Relaxed structures from a DFT study of NH2 adsorbed on bare monoclinic HfO2(001)

They can include metastable forms and reference structures, such as a clean host or a free molecule. Learned potentials proposed many of the starting structures, and made any amorphous part.

A slab (H2Hf32NO64, net moment 1 μB), relaxed in r2SCAN+rVV10 with the first 24 atoms held:
99
Lattice="10.179 0 0 0 10.3684 0 0 0 27" pbc="T T F"
O 4.043 3.686 5
O 9.132 3.686 5
O 4.043 8.87 5
O 9.132 8.87 5
O 1.29 1.035 5.263
O 6.38 1.035 5.263
O 1.29 6.219 5.263
O 6.38 6.219 5.263
Hf 2.806 4.949 5.895
Hf 7.896 4.949 5.895
Hf 2.806 10.133 5.895
Hf 7.896 10.133 5.895
Hf 0.106 2.399 6.099
Hf 5.196 2.399 6.099
Hf 0.106 7.583 6.099
Hf 5.196 7.583 6.099
O 1.55 3.67 6.667
O 6.64 3.67 6.667
O 1.55 8.854 6.667
O 6.64 8.854 6.667
O 3.633 1.3 6.998
O 8.723 1.3 6.998
O 3.633 6.484 6.998
O 8.723 6.484 6.998
O 3.928 3.968 7.58
O 9.016 3.966 7.596
O 3.924 9.148 7.594
O 9.014 9.154 7.595
O 0.875 1.598 7.983
O 5.963 1.599 7.987
O 0.873 6.784 7.99
O 5.962 6.787 7.988
Hf 2.467 2.812 8.462
Hf 7.556 2.811 8.472
Hf 2.461 8.003 8.477
Hf 7.552 8 8.471
Hf 4.752 0.23 8.818
Hf 9.83 0.245 8.819
Hf 4.74 5.422 8.811
Hf 9.834 5.421 8.822
O 1.222 4.167 9.292
O 6.33 4.191 9.277
O 1.226 9.367 9.294
O 6.321 9.354 9.3
O 3.198 1.312 9.722
O 8.283 1.318 9.723
O 3.19 6.497 9.729
O 8.283 6.508 9.731
O 3.597 3.856 10.163
O 8.686 3.865 10.218
O 3.58 9.031 10.211
O 8.674 9.049 10.211
O 0.471 1.027 10.649
O 5.554 0.997 10.642
O 0.461 6.197 10.655
O 5.542 6.185 10.659
Hf 2.057 4.949 11.1
Hf 7.127 4.946 11.103
Hf 2.048 10.143 11.111
Hf 7.134 10.141 11.125
Hf 4.321 2.381 11.442
Hf 9.449 2.396 11.491
Hf 4.304 7.538 11.495
Hf 9.409 7.566 11.463
O 5.947 3.55 11.907
O 0.795 8.8 11.941
O 0.839 3.622 11.986
O 5.88 8.791 11.962
O 7.965 1.243 12.34
O 2.833 1.26 12.342
O 2.819 6.396 12.359
O 7.926 6.415 12.352
O 3.22 3.875 12.818
O 8.247 3.906 12.949
O 3.136 9.088 12.897
O 8.217 9.091 12.931
O 5.23 1.516 13.251
O 0.156 1.573 13.316
O 0.104 6.736 13.302
O 5.183 6.724 13.32
Hf 1.714 2.787 13.84
Hf 6.685 2.779 13.811
Hf 1.558 8.022 13.831
Hf 6.624 8.001 13.834
Hf 4.001 0.207 14.015
Hf 9.066 0.268 14.034
Hf 8.964 5.501 14.023
Hf 3.895 5.375 14.087
O 5.521 4.165 14.623
O 0.292 4.096 14.654
O 0.373 9.369 14.688
O 5.481 9.353 14.711
O 2.752 1.403 14.943
O 7.812 1.501 14.942
O 2.724 6.822 14.924
O 7.778 6.731 14.96
N 2.574 4.164 15.546
H 2.021 4.862 16.032
H 2.848 3.434 16.203

A slab (H2Hf32NO64, net moment 1 μB), relaxed in r2SCAN+rVV10 with the first 24 atoms held:
99
Lattice="10.179 0 0 0 10.3684 0 0 0 27" pbc="T T F"
O 4.043 3.686 5
O 9.132 3.686 5
O 4.043 8.87 5
O 9.132 8.87 5
O 1.29 1.035 5.263
O 6.38 1.035 5.263
O 1.29 6.219 5.263
O 6.38 6.219 5.263
Hf 2.806 4.949 5.895
Hf 7.896 4.949 5.895
Hf 2.806 10.133 5.895
Hf 7.896 10.133 5.895
Hf 0.106 2.399 6.099
Hf 5.196 2.399 6.099
Hf 0.106 7.583 6.099
Hf 5.196 7.583 6.099
O 1.55 3.67 6.667
O 6.64 3.67 6.667
O 1.55 8.854 6.667
O 6.64 8.854 6.667
O 3.633 1.3 6.998
O 8.723 1.3 6.998
O 3.633 6.484 6.998
O 8.723 6.484 6.998
O 3.928 3.968 7.58
O 9.016 3.966 7.596
O 3.924 9.148 7.594
O 9.014 9.154 7.595
O 0.875 1.598 7.983
O 5.963 1.599 7.986
O 0.873 6.784 7.99
O 5.962 6.787 7.988
Hf 2.467 2.813 8.462
Hf 7.556 2.811 8.472
Hf 2.461 8.003 8.477
Hf 7.552 8 8.471
Hf 4.752 0.23 8.818
Hf 9.83 0.245 8.819
Hf 4.74 5.422 8.811
Hf 9.834 5.421 8.822
O 1.222 4.167 9.292
O 6.329 4.19 9.278
O 1.226 9.367 9.294
O 6.32 9.354 9.3
O 3.198 1.313 9.722
O 8.283 1.318 9.723
O 3.19 6.497 9.729
O 8.283 6.508 9.731
O 3.596 3.857 10.163
O 8.685 3.865 10.218
O 3.58 9.032 10.211
O 8.673 9.049 10.211
O 0.471 1.027 10.649
O 5.554 0.997 10.642
O 0.461 6.197 10.655
O 5.542 6.185 10.659
Hf 2.057 4.949 11.1
Hf 7.127 4.946 11.103
Hf 2.047 10.143 11.111
Hf 7.134 10.14 11.125
Hf 4.321 2.381 11.442
Hf 9.448 2.396 11.49
Hf 4.304 7.538 11.494
Hf 9.409 7.566 11.463
O 5.946 3.551 11.907
O 0.794 8.801 11.942
O 0.839 3.621 11.986
O 5.88 8.791 11.962
O 7.964 1.243 12.339
O 2.832 1.26 12.342
O 2.82 6.396 12.359
O 7.926 6.415 12.352
O 3.219 3.875 12.819
O 8.245 3.906 12.948
O 3.135 9.088 12.898
O 8.216 9.092 12.931
O 5.23 1.516 13.251
O 0.155 1.573 13.316
O 0.104 6.737 13.301
O 5.183 6.723 13.319
Hf 1.712 2.788 13.839
Hf 6.684 2.78 13.811
Hf 1.557 8.024 13.832
Hf 6.625 7.999 13.834
Hf 4 0.207 14.015
Hf 9.065 0.268 14.034
Hf 8.966 5.499 14.023
Hf 3.894 5.376 14.086
O 5.519 4.165 14.623
O 0.296 4.101 14.653
O 0.372 9.369 14.689
O 5.481 9.352 14.71
O 2.751 1.404 14.943
O 7.811 1.501 14.942
O 2.723 6.821 14.924
O 7.779 6.729 14.96
N 2.575 4.164 15.55
H 2.019 4.861 16.036
H 2.846 3.432 16.205

A slab (H2Hf32NO64, net moment 1 μB), relaxed in r2SCAN+rVV10 with the first 24 atoms held:
99
Lattice="10.179 0 0 0 10.3684 0 0 0 27" pbc="T T F"
O 4.043 3.686 5
O 9.132 3.686 5
O 4.043 8.87 5
O 9.132 8.87 5
O 1.29 1.035 5.263
O 6.38 1.035 5.263
O 1.29 6.219 5.263
O 6.38 6.219 5.263
Hf 2.806 4.949 5.895
Hf 7.896 4.949 5.895
Hf 2.806 10.133 5.895
Hf 7.896 10.133 5.895
Hf 0.106 2.399 6.099
Hf 5.196 2.399 6.099
Hf 0.106 7.583 6.099
Hf 5.196 7.583 6.099
O 1.55 3.67 6.667
O 6.64 3.67 6.667
O 1.55 8.854 6.667
O 6.64 8.854 6.667
O 3.633 1.3 6.998
O 8.723 1.3 6.998
O 3.633 6.484 6.998
O 8.723 6.484 6.998
O 3.925 3.964 7.594
O 9.014 3.97 7.595
O 3.928 9.152 7.58
O 9.016 9.15 7.596
O 0.873 1.6 7.99
O 5.962 1.603 7.988
O 0.875 6.782 7.983
O 5.963 6.784 7.987
Hf 2.461 2.818 8.477
Hf 7.552 2.816 8.471
Hf 2.467 7.997 8.462
Hf 7.556 7.995 8.472
Hf 4.741 0.238 8.811
Hf 9.834 0.237 8.822
Hf 4.752 5.414 8.818
Hf 9.83 5.428 8.819
O 1.226 4.183 9.294
O 6.321 4.17 9.3
O 1.222 9.351 9.292
O 6.33 9.375 9.277
O 3.19 1.313 9.729
O 8.283 1.323 9.731
O 3.198 6.497 9.722
O 8.283 6.502 9.723
O 3.58 3.847 10.211
O 8.674 3.864 10.211
O 3.596 9.04 10.163
O 8.686 9.049 10.218
O 0.47 6.211 10.649
O 5.554 6.181 10.642
O 0.461 1.012 10.655
O 5.542 1 10.659
Hf 2.048 4.958 11.111
Hf 7.134 4.956 11.125
Hf 2.057 10.133 11.1
Hf 7.127 10.13 11.103
Hf 4.321 7.565 11.442
Hf 4.305 2.353 11.494
Hf 9.409 2.382 11.463
Hf 9.448 7.58 11.491
O 0.795 3.616 11.941
O 5.947 8.734 11.907
O 5.88 3.606 11.962
O 0.839 8.805 11.985
O 2.833 6.444 12.342
O 7.964 6.427 12.34
O 2.819 1.212 12.359
O 7.926 1.23 12.352
O 3.22 9.059 12.818
O 3.136 3.903 12.898
O 8.217 3.907 12.931
O 8.246 9.089 12.949
O 5.183 1.539 13.319
O 0.104 1.552 13.301
O 5.23 6.7 13.251
O 0.156 6.757 13.316
Hf 1.558 2.838 13.831
Hf 6.625 2.815 13.834
Hf 1.712 7.972 13.839
Hf 6.685 7.963 13.811
Hf 8.966 0.315 14.023
Hf 4 5.391 14.015
Hf 9.066 5.452 14.033
Hf 3.895 0.191 14.086
O 5.521 9.348 14.623
O 0.373 4.184 14.689
O 5.481 4.168 14.711
O 0.296 9.284 14.654
O 2.723 1.635 14.924
O 2.751 6.588 14.943
O 7.812 6.684 14.942
O 7.779 1.545 14.96
N 2.575 9.348 15.55
H 2.02 10.046 16.033
H 2.843 8.615 16.206

A slab (H2Hf32NO64, net moment 1 μB), relaxed in r2SCAN+rVV10 with the first 24 atoms held:
99
Lattice="10.179 0 0 0 10.3684 0 0 0 27" pbc="T T F"
O 4.043 3.686 5
O 9.132 3.686 5
O 4.043 8.87 5
O 9.132 8.87 5
O 1.29 1.035 5.263
O 6.38 1.035 5.263
O 1.29 6.219 5.263
O 6.38 6.219 5.263
Hf 2.806 4.949 5.895
Hf 7.896 4.949 5.895
Hf 2.806 10.133 5.895
Hf 7.896 10.133 5.895
Hf 0.106 2.399 6.099
Hf 5.196 2.399 6.099
Hf 0.106 7.583 6.099
Hf 5.196 7.583 6.099
O 1.55 3.67 6.667
O 6.64 3.67 6.667
O 1.55 8.854 6.667
O 6.64 8.854 6.667
O 3.633 1.3 6.998
O 8.723 1.3 6.998
O 3.633 6.484 6.998
O 8.723 6.484 6.998
O 3.922 3.968 7.599
O 9.012 3.966 7.594
O 9.01 9.146 7.601
O 3.927 9.15 7.597
O 0.88 1.596 7.976
O 5.966 1.599 7.985
O 0.879 6.779 7.979
O 5.964 6.786 7.984
Hf 2.459 2.818 8.474
Hf 7.545 2.823 8.473
Hf 2.464 7.998 8.47
Hf 7.542 8.007 8.482
Hf 4.75 0.238 8.823
Hf 9.837 0.24 8.808
Hf 4.742 5.428 8.818
Hf 9.828 5.429 8.812
O 1.215 4.171 9.298
O 6.31 4.179 9.298
O 1.228 9.357 9.288
O 6.323 9.368 9.309
O 3.203 1.328 9.726
O 8.293 1.327 9.722
O 3.201 6.512 9.724
O 8.29 6.516 9.728
O 3.571 3.868 10.22
O 8.665 3.873 10.206
O 3.592 9.056 10.214
O 8.68 9.061 10.239
O 0.475 1.018 10.618
O 5.559 1.019 10.649
O 0.467 6.205 10.632
O 5.567 6.213 10.637
Hf 2.026 4.951 11.121
Hf 7.125 4.956 11.125
Hf 2.033 10.127 11.114
Hf 7.147 10.16 11.147
Hf 9.401 2.366 11.442
Hf 4.309 2.367 11.465
Hf 4.341 7.57 11.47
Hf 9.42 7.562 11.473
O 0.851 8.742 11.945
O 0.798 3.604 11.967
O 5.875 3.613 11.951
O 5.935 8.788 11.968
O 2.848 1.207 12.348
O 7.921 1.28 12.344
O 2.881 6.397 12.335
O 7.948 6.425 12.35
O 8.224 3.906 12.921
O 3.188 9.045 12.932
O 3.134 3.864 12.958
O 8.273 9.113 13.014
O 0.166 1.474 13.183
O 5.206 1.517 13.272
O 0.168 6.646 13.256
O 5.258 6.715 13.27
Hf 1.558 2.772 13.831
Hf 6.683 2.767 13.811
Hf 1.645 7.893 13.811
Hf 6.697 8.004 13.846
Hf 3.97 0.22 14.04
Hf 4.027 5.389 14.022
Hf 9.045 5.424 14.037
Hf 9.17 0.273 14.163
O 0.341 4.088 14.704
O 5.517 4.137 14.685
O 0.489 9.23 14.669
O 5.47 9.34 14.691
O 7.772 1.499 14.935
O 2.776 6.606 14.944
O 7.834 6.693 14.947
O 2.702 1.473 14.959
N 0.09 1.216 15.972
H 9.991 2.074 16.448
H 0.866 0.766 16.456
